Relaxed structures: Fm-3m DyH2(111) on Fm-3m Au(110)

8 cells of DyH2(111) on 8 of Au(110), with [12-3] along [3-3-2]; the film is strained by +4.5% and −1.1% in the plane and −0.4% along its normal. The learned potential PET-MAD placed the film on the substrate, for up to three pairs of terminations. DFT then relaxed up to 6 Å on each side of the interface, with the rest of the substrate held and the rest of the film rigid, and the same atoms of each slab alone.

The interface (64 Au, 32 Dy and 64 H atoms), relaxed in r2SCAN+rVV10:
160
Lattice="-8.722 -4.1116 0 5.8147 -8.2232 0 0 0 35.84" pbc="T T F"
Au -4.355 -10.283 6.747
Au -1.448 -10.283 6.747
Au -7.262 -6.171 6.747
Au -4.355 -6.171 6.747
Au -1.448 -6.171 6.747
Au 1.46 -6.171 6.747
Au -4.355 -2.059 6.747
Au -1.448 -2.059 6.747
Au -5.81 -8.227 8.005
Au -2.903 -8.227 8.005
Au 0.004 -8.227 8.005
Au 2.912 -8.227 8.005
Au -8.717 -4.115 8.005
Au -5.81 -4.115 8.005
Au -2.903 -4.115 8.005
Au 0.004 -4.115 8.005
Au -4.357 -10.28 9.589
Au -1.45 -10.28 9.589
Au -7.264 -6.169 9.589
Au -4.357 -6.169 9.589
Au -1.45 -6.169 9.589
Au 1.458 -6.169 9.589
Au -4.357 -2.057 9.589
Au -1.45 -2.057 9.589
Au -5.813 -8.223 11.004
Au -2.906 -8.223 11.004
Au 0.001 -8.223 11.004
Au 2.909 -8.223 11.004
Au -8.72 -4.111 11.004
Au -5.813 -4.111 11.004
Au -2.906 -4.111 11.004
Au 0.001 -4.111 11.004
Au -1.461 -6.119 12.437
Au 1.455 -2.07 12.415
Au -1.44 -10.335 12.459
Au 4.328 -6.173 12.459
Au -4.381 -6.132 12.522
Au 1.44 -6.121 12.533
Au -4.328 -2.051 12.507
Au -1.465 -2.046 12.5
Au -2.936 -8.234 13.802
Au -0.023 -8.234 13.79
Au 5.769 -8.231 13.893
Au -5.794 -8.199 13.953
Au 2.785 -8.212 13.963
Au -2.896 -4.076 13.982
Au -5.672 -4.022 13.977
Au -0.002 -4.035 14.014
Au -7.122 -6.036 15.185
Au -1.409 -10.397 15.307
Au -1.456 -6.175 15.27
Au 4.241 -6.185 15.348
Au -1.691 -2.01 15.402
Au -4.243 -5.93 15.696
Au 1.336 -5.915 15.673
Au -2.858 -8.433 16.582
Au -0.128 -8.207 16.557
Au 5.59 -8.273 16.793
Au -4.311 -2.228 16.838
Au -5.633 -8.05 16.905
Au 2.766 -8.014 16.85
Au -6.165 -4.217 17.032
Au 0.276 -3.473 16.983
Au -2.382 -4.277 17.06
H 2.7 -8.036 18.805
H -0.98 -7.02 19.049
Dy -1.54 -1.464 19.042
Dy -1.967 -11.07 19.109
Dy -3.113 -7.409 19.124
Dy -6.717 -6.428 19.121
Dy 3.146 -5.882 19.053
H -3.517 -9.536 19.161
Dy 0.601 -8.575 19.205
H -4.637 -5.946 19.158
Dy -0.53 -4.949 19.258
Dy -4.179 -3.899 19.263
H 0.444 -0.799 19.64
H 0.081 -10.585 19.732
H 1.592 -4.457 19.719
H -1.525 -8.99 19.949
H 4.625 -7.488 19.904
H 1.088 -6.55 19.93
H -5.074 -7.975 19.996
H -2.592 -5.485 20.035
H -6.177 -4.454 20.039
H 0.004 -2.881 19.984
H -3.599 -1.744 19.959
H -2.062 -3.422 20.05
H 3.131 -5.942 21.345
H -1.588 -1.308 21.346
H -1.995 -11.082 21.377
H 0.574 -8.514 21.442
H -3.056 -7.495 21.414
H -6.698 -6.458 21.403
H -0.493 -4.945 21.468
H -4.167 -3.892 21.481
Dy -1.514 -8.998 22.212
Dy -5.141 -7.976 22.207
Dy 4.652 -7.465 22.174
Dy 1.062 -6.45 22.206
Dy -2.588 -5.422 22.235
Dy -6.237 -4.387 22.232
Dy -0.069 -2.828 22.202
Dy -3.661 -1.799 22.209
H 0.055 -10.518 22.877
H -3.596 -9.502 22.866
H 2.599 -7.952 22.868
H -1.026 -6.923 22.875
H -4.684 -5.891 22.873
H 1.495 -4.349 22.879
H -2.128 -3.322 22.901
H 0.395 -0.752 22.869
H -1.525 -8.988 24.397
H -5.159 -7.96 24.397
H 4.654 -7.446 24.397
H 1.019 -6.418 24.397
H -2.615 -5.39 24.397
H -6.249 -4.362 24.397
H -0.071 -2.82 24.397
H -3.705 -1.792 24.397
Dy 0.034 -10.509 25.131
Dy -3.6 -9.481 25.131
Dy 2.578 -7.94 25.131
Dy -1.057 -6.912 25.131
Dy -4.691 -5.884 25.131
Dy 1.487 -4.342 25.131
Dy -2.147 -3.314 25.131
Dy 0.397 -0.744 25.131
H -2.045 -10.998 25.889
H 0.499 -8.428 25.889
H -3.136 -7.4 25.889
H -6.77 -6.372 25.889
H 3.042 -5.858 25.889
H -0.592 -4.83 25.889
H -4.226 -3.802 25.889
H -1.682 -1.233 25.889
H 0.015 -10.49 27.431
H -3.619 -9.462 27.431
H 2.559 -7.92 27.431
H -1.075 -6.892 27.431
H -4.709 -5.864 27.431
H 1.469 -4.322 27.431
H -2.165 -3.295 27.431
H 0.378 -0.725 27.431
Dy -2.058 -10.982 28.081
Dy 0.486 -8.413 28.081
Dy -3.148 -7.385 28.081
Dy -6.782 -6.357 28.081
Dy 3.03 -5.843 28.081
Dy -0.604 -4.815 28.081
Dy -4.238 -3.787 28.081
Dy -1.694 -1.217 28.081
H 2.06 -9.94 28.995
H -1.574 -8.912 28.995
H -5.208 -7.884 28.995
H 4.604 -7.37 28.995
H 0.97 -6.342 28.995
H -2.664 -5.314 28.995
H -6.299 -4.286 28.995
H -0.121 -2.744 28.995

The strained slab of Fm-3m DyH2(111) alone (32 Dy and 64 H atoms), relaxed in r2SCAN+rVV10:
96
Lattice="-8.722 -4.1116 0 5.8147 -8.2232 0 0 0 24" pbc="T T F"
H 0.106 -10.562 6.74
H -3.528 -9.534 6.74
H 2.65 -7.992 6.74
H -0.984 -6.964 6.74
H -4.618 -5.936 6.74
H 1.56 -4.395 6.74
H -2.074 -3.367 6.74
H 0.47 -0.797 6.74
Dy -1.962 -11.064 7.668
Dy 0.582 -8.494 7.668
Dy -3.052 -7.466 7.668
Dy -6.687 -6.438 7.668
Dy 3.126 -5.924 7.668
Dy -0.508 -4.896 7.668
Dy -4.143 -3.868 7.668
Dy -1.599 -1.298 7.668
H -1.503 -8.979 8.247
H -5.137 -7.951 8.247
H 4.675 -7.437 8.247
H 1.041 -6.409 8.247
H -2.593 -5.381 8.247
H -6.228 -4.353 8.247
H -0.05 -2.812 8.247
H -3.684 -1.784 8.247
H -1.986 -11.049 9.814
H 0.558 -8.479 9.814
H -3.076 -7.451 9.814
H -6.711 -6.423 9.814
H 3.102 -5.909 9.814
H -0.532 -4.882 9.814
H -4.167 -3.854 9.814
H -1.623 -1.284 9.814
Dy -1.522 -8.964 10.512
Dy -5.156 -7.936 10.512
Dy 4.656 -7.422 10.512
Dy 1.022 -6.394 10.512
Dy -2.612 -5.366 10.512
Dy -6.246 -4.338 10.512
Dy -0.068 -2.796 10.512
Dy -3.702 -1.768 10.512
H 0.033 -10.476 11.274
H -3.601 -9.448 11.274
H 2.577 -7.906 11.274
H -1.057 -6.878 11.274
H -4.691 -5.85 11.274
H 1.487 -4.308 11.274
H -2.147 -3.28 11.274
H 0.396 -0.711 11.274
H -1.539 -8.956 12.754
H -5.174 -7.929 12.754
H 4.639 -7.415 12.754
H 1.004 -6.387 12.754
H -2.63 -5.359 12.754
H -6.264 -4.331 12.754
H -0.086 -2.789 12.754
H -3.72 -1.761 12.754
Dy 0.019 -10.478 13.488
Dy -3.615 -9.45 13.488
Dy 2.563 -7.909 13.488
Dy -1.071 -6.881 13.488
Dy -4.706 -5.853 13.488
Dy 1.472 -4.311 13.488
Dy -2.162 -3.283 13.488
Dy 0.382 -0.713 13.488
H -2.06 -10.967 14.246
H 0.484 -8.397 14.246
H -3.151 -7.369 14.246
H -6.785 -6.341 14.246
H 3.027 -5.827 14.246
H -0.607 -4.799 14.246
H -4.241 -3.771 14.246
H -1.697 -1.202 14.246
H 0 -10.459 15.788
H -3.634 -9.431 15.788
H 2.544 -7.889 15.788
H -1.09 -6.861 15.788
H -4.724 -5.833 15.788
H 1.454 -4.291 15.788
H -2.18 -3.263 15.788
H 0.364 -0.694 15.788
Dy -2.073 -10.951 16.438
Dy 0.471 -8.382 16.438
Dy -3.163 -7.354 16.438
Dy -6.797 -6.326 16.438
Dy 3.015 -5.812 16.438
Dy -0.619 -4.784 16.438
Dy -4.253 -3.756 16.438
Dy -1.709 -1.186 16.438
H 2.045 -9.908 17.352
H -1.589 -8.88 17.352
H -5.223 -7.853 17.352
H 4.589 -7.339 17.352
H 0.955 -6.311 17.352
H -2.679 -5.283 17.352
H -6.314 -4.255 17.352
H -0.136 -2.713 17.352
